Relaxed structures: I4/mmm TiAl3(101) on C2/c SrGa4O7(100)

6 cells of TiAl3(101) on 2 of SrGa4O7(100), with [10-1] along [010]; the film is strained by −0.3% and −1.6% in the plane and +0.4% along its normal. The learned potential PET-MAD placed the film on the substrate, for up to three pairs of terminations. DFT then relaxed up to 6 Å on each side of the interface, with the rest of the substrate held and the rest of the film rigid, and the same atoms of each slab alone.

The interface (72 Al, 48 Ga, 84 O, 12 Sr and 24 Ti atoms), relaxed in r2SCAN+rVV10:
240
Lattice="0 9.2136 0 -11.4108 0 0 0 0 46.08" pbc="T T F"
O -10.268 0.015 6.987
O -4.563 0.015 6.987
O -7.412 9.194 6.983
O -1.707 9.194 6.983
Sr -9.066 2.214 7.317
Sr -3.36 2.214 7.317
Sr -6.205 6.998 7.317
Sr -0.5 6.998 7.317
Ga -6.047 0.55 8.088
Ga -0.342 0.55 8.088
Ga -8.895 8.66 8.08
Ga -3.189 8.66 8.08
O -7.993 4.145 8.243
O -2.287 4.145 8.243
O -10.842 5.059 8.238
O -5.137 5.059 8.238
O -11.341 2.299 8.272
O -5.636 2.299 8.272
O -8.489 6.909 8.263
O -2.784 6.909 8.263
Ga -6.326 3.833 8.94
Ga -0.621 3.833 8.94
Ga -9.179 5.376 8.939
Ga -3.473 5.376 8.939
O -8.376 0.829 9.224
O -2.671 0.829 9.224
O -11.239 8.378 9.229
O -5.534 8.378 9.229
O -6.539 4.059 10.769
O -0.834 4.059 10.769
O -9.392 5.159 10.769
O -3.687 5.159 10.769
Ga -8.261 0.813 11.052
Ga -2.556 0.813 11.052
Ga -11.115 8.399 11.055
Ga -5.41 8.399 11.055
O -6.595 0.436 11.734
O -0.89 0.436 11.734
Ga -8.2 4.026 11.698
Ga -2.494 4.026 11.698
Ga -11.052 5.19 11.7
Ga -5.347 5.19 11.7
O -9.448 8.777 11.734
O -3.742 8.777 11.734
O -8.89 2.38 11.75
O -3.185 2.38 11.75
O -6.038 6.834 11.757
O -0.332 6.834 11.757
Sr -10.776 1.728 13.241
Sr -5.071 1.728 13.241
O -10.776 4.276 13.241
O -5.071 4.276 13.241
O -7.924 4.937 13.241
O -2.218 4.937 13.241
Sr -7.924 7.485 13.241
Sr -2.218 7.485 13.241
O -9.252 0.436 14.748
O -3.547 0.436 14.748
O -6.4 8.777 14.748
O -0.694 8.777 14.748
O -6.88 2.369 14.804
O -1.174 2.369 14.804
Ga -7.526 4.05 14.788
Ga -1.82 4.05 14.788
Ga -10.378 5.164 14.788
Ga -4.673 5.164 14.788
O -9.732 6.844 14.804
O -4.027 6.844 14.804
Ga -7.592 0.814 15.421
Ga -1.887 0.814 15.421
Ga -10.445 8.399 15.421
Ga -4.74 8.399 15.421
O -9.191 4.017 15.683
O -3.485 4.017 15.683
O -6.338 5.197 15.683
O -0.633 5.197 15.683
O -7.687 0.59 17.278
O -1.982 0.59 17.278
O -10.54 8.624 17.278
O -4.834 8.624 17.278
Ga -9.286 3.793 17.539
Ga -3.58 3.793 17.539
Ga -6.433 5.421 17.539
Ga -0.728 5.421 17.539
Ga -9.352 0.557 18.173
Ga -3.647 0.557 18.173
O -9.998 2.237 18.156
O -4.293 2.237 18.156
O -7.625 4.17 18.213
O -1.92 4.17 18.213
O -10.478 5.043 18.213
O -4.773 5.043 18.213
O -7.145 6.976 18.156
O -1.44 6.976 18.156
Ga -6.5 8.657 18.173
Ga -0.794 8.657 18.173
O -6.101 0.331 19.719
O -0.396 0.331 19.719
Sr -6.101 2.879 19.719
Sr -0.396 2.879 19.719
Sr -8.954 6.335 19.719
Sr -3.249 6.335 19.719
O -8.954 8.883 19.719
O -3.249 8.883 19.719
O -10.187 4.208 21.007
O -1.631 4.978 20.988
O -4.483 4.218 21.074
O -7.325 4.979 21.054
Ga -2.86 0.573 21.247
O -10.8 6.96 21.202
Ga -0.021 8.616 21.238
Ga -8.567 0.551 21.271
O -7.952 2.222 21.253
O -2.199 2.225 21.302
O -5.086 7.002 21.255
Ga -5.686 8.683 21.285
Ga -8.587 3.836 21.793
Ga -2.85 3.854 21.796
Ga -5.721 5.387 21.818
Ga -0.022 5.353 21.755
O -1.665 8.688 22.23
O -10.189 0.373 22.256
O -4.422 0.448 22.318
O -7.293 8.811 22.304
O -8.711 4.329 23.547
O -0.132 4.99 23.53
O -2.896 4.314 23.57
O -5.753 5.088 23.618
Ga -1.878 8.747 24.044
Ga -10.34 0.472 24.087
Ga -4.519 0.946 24.119
Ga -7.353 8.475 24.113
O -5.431 2.467 24.4
O -10.293 2.196 24.606
O -7.675 6.782 24.607
O -2.686 1.136 24.697
Ga -10.215 4.278 24.674
Ga -4.414 4.302 24.69
Ga -7.289 4.822 24.687
O -0.209 8.439 24.815
Ga -1.53 4.691 24.855
O -5.762 8.993 24.983
O -8.87 9.094 25.058
O -2.957 7.824 25.203
Al -2.224 2.363 26.147
Al -5.946 2.655 26.134
Al -3.913 6.7 26.219
Al -0.154 6.985 26.179
Al -9.783 2.374 26.341
Al -7.808 6.722 26.384
Ti -2.293 8.835 26.933
Ti -9.526 8.867 26.927
Ti -0.251 4.3 27.042
Ti -5.846 8.85 26.955
Ti -7.854 4.22 27.196
Ti -3.941 4.283 27.206
Al -7.741 1.599 27.894
Al -4.066 1.608 27.921
Al -0.298 1.573 27.864
Al -9.758 6.206 27.94
Al -5.863 6.172 27.98
Al -2.066 6.208 27.997
Al -0.219 8.173 28.703
Al -4.009 8.108 28.799
Al -7.771 8.163 28.794
Al -5.897 3.536 28.86
Al -2.078 3.52 28.858
Al -9.777 3.551 28.857
Al -9.714 0.832 29.638
Al -5.9 0.82 29.702
Al -2.132 0.811 29.672
Al -7.824 5.449 29.688
Al -3.986 5.436 29.715
Al -0.209 5.454 29.695
Ti -4.006 2.741 30.549
Ti -7.822 2.75 30.525
Ti -9.722 7.378 30.521
Ti -0.211 2.724 30.555
Ti -5.909 7.364 30.556
Ti -2.093 7.37 30.563
Al -7.82 0.059 31.414
Al -4.01 0.05 31.429
Al -0.199 0.053 31.406
Al -9.716 4.674 31.438
Al -5.914 4.676 31.439
Al -2.098 4.666 31.447
Al -9.714 1.974 32.297
Al -5.91 1.974 32.297
Al -2.107 1.974 32.297
Al -7.812 6.58 32.297
Al -4.009 6.58 32.297
Al -0.205 6.58 32.297
Al -7.812 3.894 33.176
Al -4.008 3.894 33.176
Al -0.205 3.894 33.176
Al -9.714 8.501 33.176
Al -5.91 8.501 33.176
Al -2.107 8.501 33.176
Ti -7.812 1.208 34.047
Ti -4.009 1.208 34.047
Ti -0.205 1.208 34.047
Ti -9.714 5.815 34.047
Ti -5.91 5.815 34.047
Ti -2.107 5.815 34.047
Al -9.716 3.126 34.913
Al -5.913 3.126 34.913
Al -2.109 3.126 34.913
Al -7.815 7.733 34.913
Al -4.011 7.733 34.913
Al -0.207 7.733 34.913
Al -9.716 0.423 35.779
Al -5.912 0.423 35.779
Al -2.108 0.423 35.779
Al -7.814 5.03 35.779
Al -4.01 5.03 35.779
Al -0.207 5.03 35.779
Al -7.814 2.339 36.63
Al -4.011 2.339 36.63
Al -0.207 2.339 36.63
Al -9.716 6.946 36.63
Al -5.913 6.946 36.63
Al -2.109 6.946 36.63
Ti -9.716 4.265 37.548
Ti -5.912 4.265 37.548
Ti -2.109 4.265 37.548
Ti -7.814 8.872 37.548
Ti -4.01 8.872 37.548
Ti -0.207 8.872 37.548
Al -9.717 1.482 38.4
Al -5.913 1.482 38.4
Al -2.11 1.482 38.4
Al -7.815 6.089 38.4
Al -4.011 6.089 38.4
Al -0.208 6.089 38.4
Al -7.816 3.157 39.147
Al -4.012 3.157 39.147
Al -0.208 3.157 39.147
Al -9.717 7.764 39.147
Al -5.914 7.764 39.147
Al -2.11 7.764 39.147

The strained slab of I4/mmm TiAl3(101) alone (72 Al and 24 Ti atoms), relaxed in r2SCAN+rVV10:
96
Lattice="0 9.2136 0 -11.4108 0 0 0 0 25.92" pbc="T T F"
Al -9.715 2.436 6.477
Al -5.911 2.436 6.477
Al -2.108 2.436 6.477
Al -7.813 7.042 6.477
Al -4.01 7.042 6.477
Al -0.206 7.042 6.477
Ti -7.813 4.289 7.238
Ti -4.009 4.289 7.238
Ti -0.206 4.289 7.238
Ti -9.715 8.896 7.238
Ti -5.911 8.896 7.238
Ti -2.108 8.896 7.238
Al -7.813 1.615 8.146
Al -4.01 1.615 8.146
Al -0.206 1.615 8.146
Al -9.715 6.222 8.146
Al -5.911 6.222 8.146
Al -2.108 6.222 8.146
Al -9.715 3.546 9.03
Al -5.911 3.546 9.03
Al -2.108 3.546 9.03
Al -7.813 8.153 9.03
Al -4.009 8.153 9.03
Al -0.206 8.153 9.03
Al -9.715 0.848 9.914
Al -5.911 0.848 9.914
Al -2.107 0.848 9.914
Al -7.813 5.455 9.914
Al -4.009 5.455 9.914
Al -0.206 5.455 9.914
Ti -7.813 2.764 10.8
Ti -4.009 2.764 10.8
Ti -0.206 2.764 10.8
Ti -9.715 7.371 10.8
Ti -5.911 7.371 10.8
Ti -2.107 7.371 10.8
Al -7.813 0.074 11.675
Al -4.009 0.074 11.675
Al -0.206 0.074 11.675
Al -9.715 4.681 11.675
Al -5.911 4.681 11.675
Al -2.107 4.681 11.675
Al -9.715 1.984 12.548
Al -5.911 1.984 12.548
Al -2.107 1.984 12.548
Al -7.813 6.591 12.548
Al -4.009 6.591 12.548
Al -0.206 6.591 12.548
Al -7.813 3.904 13.426
Al -4.009 3.904 13.426
Al -0.206 3.904 13.426
Al -9.714 8.511 13.426
Al -5.911 8.511 13.426
Al -2.107 8.511 13.426
Ti -7.813 1.219 14.298
Ti -4.009 1.219 14.298
Ti -0.206 1.219 14.298
Ti -9.715 5.826 14.298
Ti -5.911 5.826 14.298
Ti -2.107 5.826 14.298
Al -9.717 3.136 15.164
Al -5.913 3.136 15.164
Al -2.11 3.136 15.164
Al -7.815 7.743 15.164
Al -4.012 7.743 15.164
Al -0.208 7.743 15.164
Al -9.716 0.433 16.03
Al -5.913 0.433 16.03
Al -2.109 0.433 16.03
Al -7.814 5.04 16.03
Al -4.011 5.04 16.03
Al -0.207 5.04 16.03
Al -7.815 2.35 16.881
Al -4.011 2.35 16.881
Al -0.208 2.35 16.881
Al -9.717 6.956 16.881
Al -5.913 6.956 16.881
Al -2.11 6.956 16.881
Ti -9.716 4.275 17.798
Ti -5.913 4.275 17.798
Ti -2.109 4.275 17.798
Ti -7.815 8.882 17.798
Ti -4.011 8.882 17.798
Ti -0.207 8.882 17.798
Al -9.717 1.492 18.651
Al -5.914 1.492 18.651
Al -2.11 1.492 18.651
Al -7.815 6.099 18.651
Al -4.012 6.099 18.651
Al -0.208 6.099 18.651
Al -7.816 3.168 19.398
Al -4.013 3.168 19.398
Al -0.209 3.168 19.398
Al -9.718 7.774 19.398
Al -5.914 7.774 19.398
Al -2.111 7.774 19.398

The interface (72 Al, 48 Ga, 84 O, 12 Sr and 24 Ti atoms), relaxed in r2SCAN+rVV10:
240
Lattice="0 9.2136 0 -11.4108 0 0 0 0 46.08" pbc="T T F"
O -10.268 0.015 6.929
O -4.563 0.015 6.929
O -7.412 9.194 6.925
O -1.707 9.194 6.925
Sr -9.066 2.214 7.259
Sr -3.36 2.214 7.259
Sr -6.205 6.998 7.259
Sr -0.5 6.998 7.259
Ga -6.047 0.55 8.029
Ga -0.342 0.55 8.029
Ga -8.895 8.66 8.022
Ga -3.189 8.66 8.022
O -11.341 2.299 8.214
O -5.636 2.299 8.214
O -7.993 4.145 8.184
O -2.287 4.145 8.184
O -10.842 5.059 8.18
O -5.137 5.059 8.18
O -8.489 6.909 8.205
O -2.784 6.909 8.205
Ga -6.326 3.833 8.882
Ga -0.621 3.833 8.882
Ga -9.179 5.376 8.881
Ga -3.473 5.376 8.881
O -8.376 0.829 9.166
O -2.671 0.829 9.166
O -11.239 8.378 9.171
O -5.534 8.378 9.171
O -6.539 4.059 10.711
O -0.834 4.059 10.711
O -9.392 5.159 10.711
O -3.687 5.159 10.711
Ga -8.261 0.813 10.994
Ga -2.556 0.813 10.994
Ga -11.115 8.399 10.996
Ga -5.41 8.399 10.996
Ga -8.2 4.026 11.64
Ga -2.494 4.026 11.64
Ga -11.052 5.19 11.642
Ga -5.347 5.19 11.642
O -6.595 0.436 11.676
O -0.89 0.436 11.676
O -8.89 2.38 11.692
O -3.185 2.38 11.692
O -6.038 6.834 11.699
O -0.332 6.834 11.699
O -9.448 8.777 11.676
O -3.742 8.777 11.676
Sr -10.776 1.728 13.183
Sr -5.071 1.728 13.183
O -10.776 4.276 13.183
O -5.071 4.276 13.183
O -7.924 4.937 13.183
O -2.218 4.937 13.183
Sr -7.924 7.485 13.183
Sr -2.218 7.485 13.183
O -9.252 0.436 14.69
O -3.547 0.436 14.69
O -6.88 2.369 14.746
O -1.174 2.369 14.746
Ga -7.526 4.05 14.73
Ga -1.82 4.05 14.73
Ga -10.378 5.164 14.73
Ga -4.673 5.164 14.73
O -9.732 6.844 14.746
O -4.027 6.844 14.746
O -6.4 8.777 14.69
O -0.694 8.777 14.69
Ga -7.592 0.814 15.363
Ga -1.887 0.814 15.363
Ga -10.445 8.399 15.363
Ga -4.74 8.399 15.363
O -9.191 4.017 15.625
O -3.485 4.017 15.625
O -6.338 5.197 15.625
O -0.633 5.197 15.625
O -7.687 0.59 17.22
O -1.982 0.59 17.22
O -10.54 8.624 17.22
O -4.834 8.624 17.22
Ga -9.286 3.793 17.481
Ga -3.58 3.793 17.481
Ga -6.433 5.421 17.481
Ga -0.728 5.421 17.481
Ga -9.352 0.557 18.115
Ga -3.647 0.557 18.115
O -9.998 2.237 18.098
O -4.293 2.237 18.098
O -7.145 6.976 18.098
O -1.44 6.976 18.098
Ga -6.5 8.657 18.115
Ga -0.794 8.657 18.115
O -7.625 4.17 18.155
O -1.92 4.17 18.155
O -10.478 5.043 18.155
O -4.773 5.043 18.155
O -6.101 0.331 19.661
O -0.396 0.331 19.661
Sr -6.101 2.879 19.661
Sr -0.396 2.879 19.661
Sr -8.954 6.335 19.661
Sr -3.249 6.335 19.661
O -8.954 8.883 19.661
O -3.249 8.883 19.661
O -1.644 4.968 21.032
O -10.159 4.19 21.077
O -4.57 4.188 21.105
O -7.365 5.046 21.109
Ga -8.534 0.593 21.172
Ga -2.861 0.556 21.21
O -2.236 2.232 21.235
O -10.799 6.979 21.173
O -5.045 6.955 21.226
Ga -5.711 8.611 21.181
Ga -11.388 8.664 21.196
O -7.886 2.256 21.26
Ga -0.007 5.371 21.739
Ga -2.916 3.828 21.773
Ga -8.539 3.851 21.874
Ga -5.748 5.403 21.868
O -10.172 0.532 22.139
O -7.381 8.626 22.065
O -4.499 0.458 22.153
O -1.602 8.743 22.182
O -3.051 4.405 23.517
O -0.023 5 23.536
O -8.542 4.14 23.72
O -5.897 5.188 23.721
Ga -7.602 8.45 23.887
Ga -4.595 0.515 23.995
Ga -10.211 0.878 23.952
Ga -1.61 8.444 23.997
O -8.377 0.893 24.387
O -8.63 7.033 24.401
O -4.47 2.269 24.527
O -11.016 2.433 24.482
O -5.843 8.388 24.489
Ga -1.568 4.835 24.558
O -1.895 6.742 24.563
Ga -10.168 4.209 24.655
Ga -4.519 4.344 24.71
O -11.377 8.886 24.771
Ga -7.419 5.231 24.938
O -3.077 9.148 24.891
Al -7.853 1.755 25.978
Al -9.332 6.909 26.071
Al -5.684 7.488 26.134
Al -11.371 2.271 26.249
Al -3.821 2.253 26.21
Al -1.925 6.738 26.332
Al -11.336 8.71 26.734
Al -3.553 8.814 26.821
Al -5.835 3.899 27.02
Al -1.893 4.046 26.97
Al -9.362 4.021 27.062
Al -7.667 8.684 27.323
Ti -11.287 5.963 27.836
Ti -7.478 5.963 27.754
Ti -3.93 5.953 27.791
Ti -5.717 1.286 27.89
Ti -1.848 1.402 27.949
Ti -9.521 1.33 28.019
Al -1.844 7.928 28.698
Al -7.59 3.249 28.818
Al -11.37 3.319 28.767
Al -3.813 3.29 28.755
Al -9.577 7.883 28.784
Al -5.618 7.911 28.805
Al -3.767 0.605 29.626
Al -9.443 5.244 29.612
Al -5.697 5.215 29.612
Al -1.889 5.25 29.57
Al -11.407 0.603 29.671
Al -7.584 0.626 29.721
Al -9.488 2.541 30.535
Al -5.675 2.52 30.515
Al -1.888 2.552 30.501
Al -11.403 7.113 30.51
Al -7.58 7.145 30.497
Al -3.758 7.125 30.494
Ti -11.386 4.463 31.368
Ti -7.578 4.454 31.393
Ti -3.782 4.457 31.368
Ti -9.502 9.055 31.396
Ti -5.663 9.05 31.394
Ti -1.883 9.059 31.373
Al -11.387 1.762 32.264
Al -7.583 1.762 32.264
Al -3.78 1.762 32.264
Al -9.485 6.369 32.264
Al -5.681 6.369 32.264
Al -1.878 6.369 32.264
Al -9.485 3.682 33.142
Al -5.681 3.682 33.142
Al -1.878 3.682 33.142
Al -11.387 8.289 33.142
Al -7.583 8.289 33.142
Al -3.78 8.289 33.142
Al -9.485 0.995 34.021
Al -5.681 0.995 34.021
Al -1.877 0.995 34.021
Al -11.386 5.602 34.021
Al -7.583 5.602 34.021
Al -3.779 5.602 34.021
Ti -11.387 2.913 34.875
Ti -7.583 2.913 34.875
Ti -3.78 2.913 34.875
Ti -9.485 7.519 34.875
Ti -5.681 7.519 34.875
Ti -1.878 7.519 34.875
Al -11.389 0.223 35.759
Al -7.585 0.223 35.759
Al -3.782 0.223 35.759
Al -9.487 4.83 35.759
Al -5.683 4.83 35.759
Al -1.88 4.83 35.759
Al -9.485 2.139 36.609
Al -5.682 2.139 36.609
Al -1.878 2.139 36.609
Al -11.387 6.746 36.609
Al -7.584 6.746 36.609
Al -3.78 6.746 36.609
Al -11.387 4.081 37.538
Al -7.583 4.081 37.538
Al -3.78 4.081 37.538
Al -9.485 8.688 37.538
Al -5.681 8.688 37.538
Al -1.878 8.688 37.538
Ti -11.389 1.381 38.374
Ti -7.585 1.381 38.374
Ti -3.782 1.381 38.374
Ti -9.487 5.987 38.374
Ti -5.683 5.987 38.374
Ti -1.88 5.987 38.374
Al -9.486 3.217 39.174
Al -5.683 3.217 39.174
Al -1.879 3.217 39.174
Al -11.388 7.823 39.174
Al -7.584 7.823 39.174
Al -3.781 7.823 39.174

The strained slab of I4/mmm TiAl3(101) alone (72 Al and 24 Ti atoms), relaxed in r2SCAN+rVV10:
96
Lattice="0 9.2136 0 -11.4108 0 0 0 0 25.92" pbc="T T F"
Al -11.371 2.575 6.508
Al -7.567 2.575 6.508
Al -3.764 2.575 6.508
Al -9.469 7.182 6.508
Al -5.665 7.182 6.508
Al -1.862 7.182 6.508
Al -9.469 4.224 7.239
Al -5.666 4.224 7.239
Al -1.862 4.224 7.239
Al -11.371 8.831 7.239
Al -7.567 8.831 7.239
Al -3.764 8.831 7.239
Ti -9.469 1.443 8.08
Ti -5.665 1.443 8.08
Ti -1.862 1.443 8.08
Ti -11.371 6.05 8.08
Ti -7.567 6.05 8.08
Ti -3.764 6.05 8.08
Al -11.371 3.379 9.016
Al -7.567 3.379 9.016
Al -3.764 3.379 9.016
Al -9.469 7.986 9.016
Al -5.665 7.986 9.016
Al -1.862 7.986 9.016
Al -11.37 0.694 9.857
Al -7.567 0.694 9.857
Al -3.763 0.694 9.857
Al -9.469 5.301 9.857
Al -5.665 5.301 9.857
Al -1.862 5.301 9.857
Al -9.469 2.587 10.737
Al -5.665 2.587 10.737
Al -1.861 2.587 10.737
Al -11.37 7.193 10.737
Al -7.567 7.193 10.737
Al -3.763 7.193 10.737
Ti -11.37 4.511 11.609
Ti -7.567 4.511 11.609
Ti -3.763 4.511 11.609
Ti -9.468 9.118 11.609
Ti -5.665 9.118 11.609
Ti -1.861 9.118 11.609
Al -11.37 1.816 12.487
Al -7.566 1.816 12.487
Al -3.763 1.816 12.487
Al -9.468 6.423 12.487
Al -5.665 6.423 12.487
Al -1.861 6.423 12.487
Al -9.468 3.736 13.365
Al -5.665 3.736 13.365
Al -1.861 3.736 13.365
Al -11.37 8.343 13.365
Al -7.566 8.343 13.365
Al -3.763 8.343 13.365
Al -9.468 1.049 14.243
Al -5.664 1.049 14.243
Al -1.861 1.049 14.243
Al -11.37 5.656 14.243
Al -7.566 5.656 14.243
Al -3.763 5.656 14.243
Ti -11.37 2.967 15.098
Ti -7.566 2.967 15.098
Ti -3.763 2.967 15.098
Ti -9.468 7.574 15.098
Ti -5.665 7.574 15.098
Ti -1.861 7.574 15.098
Al -11.372 0.277 15.981
Al -7.569 0.277 15.981
Al -3.765 0.277 15.981
Al -9.47 4.884 15.981
Al -5.667 4.884 15.981
Al -1.863 4.884 15.981
Al -9.469 2.193 16.831
Al -5.665 2.193 16.831
Al -1.862 2.193 16.831
Al -11.37 6.8 16.831
Al -7.567 6.8 16.831
Al -3.763 6.8 16.831
Al -11.37 4.136 17.76
Al -7.566 4.136 17.76
Al -3.763 4.136 17.76
Al -9.468 8.742 17.76
Al -5.665 8.742 17.76
Al -1.861 8.742 17.76
Ti -11.372 1.435 18.596
Ti -7.569 1.435 18.596
Ti -3.765 1.435 18.596
Ti -9.47 6.042 18.596
Ti -5.667 6.042 18.596
Ti -1.863 6.042 18.596
Al -9.47 3.271 19.397
Al -5.666 3.271 19.397
Al -1.862 3.271 19.397
Al -11.371 7.878 19.397
Al -7.568 7.878 19.397
Al -3.764 7.878 19.397

The interface (72 Al, 48 Ga, 84 O, 12 Sr and 24 Ti atoms), relaxed in r2SCAN+rVV10:
240
Lattice="0 9.2136 0 -11.4108 0 0 0 0 46.08" pbc="T T F"
O -7.884 9.06 6.789
O -2.178 9.06 6.789
Sr -6.83 6.844 7.202
Sr -1.125 6.844 7.202
O -7.93 4.676 7.7
O -2.225 4.676 7.7
O -5.855 2.338 7.756
O -0.15 2.338 7.756
Ga -6.797 0.867 7.896
Ga -1.091 0.867 7.896
O -10.972 5.246 7.952
O -5.267 5.246 7.952
Ga -9.248 8.857 8.098
Ga -3.543 8.857 8.098
Ga -6.439 3.895 8.416
Ga -0.734 3.895 8.416
Ga -9.309 5.417 8.599
Ga -3.604 5.417 8.599
O -8.78 7.177 8.581
O -3.075 7.177 8.581
O -11.121 8.779 8.551
O -5.415 8.779 8.551
O -8.329 0.997 9.015
O -2.623 0.997 9.015
O -6.605 3.959 10.325
O -0.9 3.959 10.325
O -9.474 4.927 10.376
O -3.768 4.927 10.376
Ga -11.1 8.374 10.51
Ga -5.394 8.374 10.51
Ga -8.242 0.825 10.828
Ga -2.537 0.825 10.828
O -6.08 6.785 11.068
O -0.375 6.785 11.068
Ga -11.124 5.108 11.236
Ga -5.418 5.108 11.236
O -6.565 0.33 11.316
O -0.859 0.33 11.316
Ga -8.205 3.977 11.313
Ga -2.5 3.977 11.313
O -9.496 8.768 11.298
O -3.79 8.768 11.298
O -8.751 2.317 11.686
O -3.045 2.317 11.686
Sr -10.776 1.728 12.827
Sr -5.071 1.728 12.827
O -10.776 4.276 12.827
O -5.071 4.276 12.827
O -7.924 4.937 12.827
O -2.218 4.937 12.827
Sr -7.924 7.485 12.827
Sr -2.218 7.485 12.827
O -9.252 0.436 14.333
O -3.547 0.436 14.333
O -6.4 8.777 14.333
O -0.694 8.777 14.333
O -6.88 2.369 14.39
O -1.174 2.369 14.39
Ga -7.526 4.05 14.373
Ga -1.82 4.05 14.373
Ga -10.378 5.164 14.373
Ga -4.673 5.164 14.373
O -9.732 6.844 14.39
O -4.027 6.844 14.39
Ga -7.592 0.814 15.007
Ga -1.887 0.814 15.007
Ga -10.445 8.399 15.007
Ga -4.74 8.399 15.007
O -9.191 4.017 15.268
O -3.485 4.017 15.268
O -6.338 5.197 15.268
O -0.633 5.197 15.268
O -7.687 0.59 16.863
O -1.982 0.59 16.863
O -10.54 8.624 16.863
O -4.834 8.624 16.863
Ga -9.286 3.793 17.125
Ga -3.58 3.793 17.125
Ga -6.433 5.421 17.125
Ga -0.728 5.421 17.125
O -9.998 2.237 17.742
O -4.293 2.237 17.742
O -7.145 6.976 17.742
O -1.44 6.976 17.742
Ga -9.352 0.557 17.758
Ga -3.647 0.557 17.758
O -7.625 4.17 17.798
O -1.92 4.17 17.798
O -10.478 5.043 17.798
O -4.773 5.043 17.798
Ga -6.5 8.657 17.758
Ga -0.794 8.657 17.758
O -6.101 0.331 19.305
O -0.396 0.331 19.305
Sr -6.101 2.879 19.305
Sr -0.396 2.879 19.305
Sr -8.954 6.335 19.305
Sr -3.249 6.335 19.305
O -8.954 8.883 19.305
O -3.249 8.883 19.305
O -1.644 4.968 20.547
O -2.34 2.264 20.629
O -10.105 4.266 20.645
O -4.493 4.345 20.727
Ga -2.901 0.595 20.826
Ga -8.676 0.668 20.823
O -7.929 2.291 20.794
O -7.353 5.028 20.766
Ga -5.737 8.741 20.911
Ga -0.006 8.673 20.864
O -10.708 6.997 21.047
Ga -0.057 5.324 21.322
O -5.032 7.094 21.288
Ga -2.856 3.835 21.363
Ga -8.561 3.821 21.542
Ga -5.781 5.412 21.552
O -10.302 0.665 21.727
O -1.711 8.701 21.663
O -7.38 8.927 21.796
O -4.493 0.628 21.939
O -0.019 4.848 23.062
O -2.651 3.692 23.208
O -5.53 4.644 23.318
O -7.213 6.597 23.308
O -8.392 3.959 23.412
O -2.366 6.449 23.409
Ga -1.663 8.106 23.411
Ga -7.439 8.392 23.542
Sr -9.824 6.444 23.62
Ga -10.53 0.865 23.706
Ga -4.457 0.81 23.8
O -11.37 8.382 23.813
Sr -4.594 6.94 24.082
Ga -4.152 3.803 24.201
Ga -1.472 4.984 24.162
Ga -7.093 5.052 24.409
O -5.94 9.047 24.436
O -2.997 9.019 24.432
O -8.976 8.568 24.476
Ga -8.843 2.397 24.691
O -4.487 2.191 25.003
O -0.487 1.498 25.131
O -3.791 5.136 25.464
O -10.053 5.147 25.787
Al -9.448 8.859 26.196
Al -0.301 4.373 26.344
Al -2.543 8.888 26.253
Al -6.451 9.063 26.299
Al -8.424 4.288 26.475
Ti -0.361 1.63 26.874
Al -4.461 4.404 26.933
Ti -2.425 6.109 27.014
Ti -4.467 1.716 27.076
Ti -6.551 6.182 27.234
Ti -8.235 1.742 27.294
Ti -9.977 6.274 27.317
Al -0.495 8.161 27.846
Al -4.486 8.198 27.87
Al -2.344 3.532 28.062
Al -6.416 3.544 28.201
Al -8.126 8.163 28.224
Al -10.114 3.484 28.31
Al -2.431 0.915 28.782
Al -0.58 5.505 28.909
Al -10.103 0.84 28.962
Al -6.271 0.924 28.959
Al -4.384 5.743 29.04
Al -8.209 5.463 29.085
Al -2.429 7.444 29.713
Al -4.348 2.838 29.781
Al -8.195 2.766 29.933
Al -0.618 2.769 29.918
Al -10.129 7.411 29.884
Al -6.274 7.426 29.871
Ti -4.341 0.121 30.632
Ti -8.181 0.114 30.722
Ti -0.615 0.1 30.674
Ti -10.133 4.721 30.738
Ti -6.26 4.734 30.726
Ti -2.468 4.723 30.686
Al -10.102 2.01 31.601
Al -6.245 2.032 31.58
Al -2.51 2.02 31.582
Al -8.183 6.645 31.606
Al -0.611 6.641 31.582
Al -4.353 6.658 31.599
Al -8.188 3.948 32.457
Al -4.384 3.948 32.457
Al -0.581 3.948 32.457
Al -10.089 8.555 32.457
Al -6.286 8.555 32.457
Al -2.482 8.555 32.457
Al -8.188 1.261 33.335
Al -4.384 1.261 33.335
Al -0.58 1.261 33.335
Al -10.089 5.868 33.335
Al -6.286 5.868 33.335
Al -2.482 5.868 33.335
Ti -10.089 3.183 34.207
Ti -6.286 3.183 34.207
Ti -2.482 3.183 34.207
Ti -8.188 7.789 34.207
Ti -4.384 7.789 34.207
Ti -0.581 7.789 34.207
Al -10.092 0.493 35.073
Al -6.288 0.493 35.073
Al -2.485 0.493 35.073
Al -8.19 5.1 35.073
Al -4.386 5.1 35.073
Al -0.583 5.1 35.073
Al -8.189 2.397 35.939
Al -4.386 2.397 35.939
Al -0.582 2.397 35.939
Al -10.091 7.004 35.939
Al -6.287 7.004 35.939
Al -2.484 7.004 35.939
Al -10.092 4.314 36.79
Al -6.288 4.314 36.79
Al -2.485 4.314 36.79
Al -8.19 8.92 36.79
Al -4.386 8.92 36.79
Al -0.583 8.92 36.79
Ti -10.091 1.632 37.707
Ti -6.288 1.632 37.707
Ti -2.484 1.632 37.707
Ti -8.19 6.239 37.707
Ti -4.386 6.239 37.707
Ti -0.582 6.239 37.707
Al -8.19 3.456 38.56
Al -4.387 3.456 38.56
Al -0.583 3.456 38.56
Al -10.092 8.063 38.56
Al -6.289 8.063 38.56
Al -2.485 8.063 38.56
Al -8.191 0.525 39.307
Al -4.387 0.525 39.307
Al -0.584 0.525 39.307
Al -10.093 5.131 39.307
Al -6.289 5.131 39.307
Al -2.486 5.131 39.307
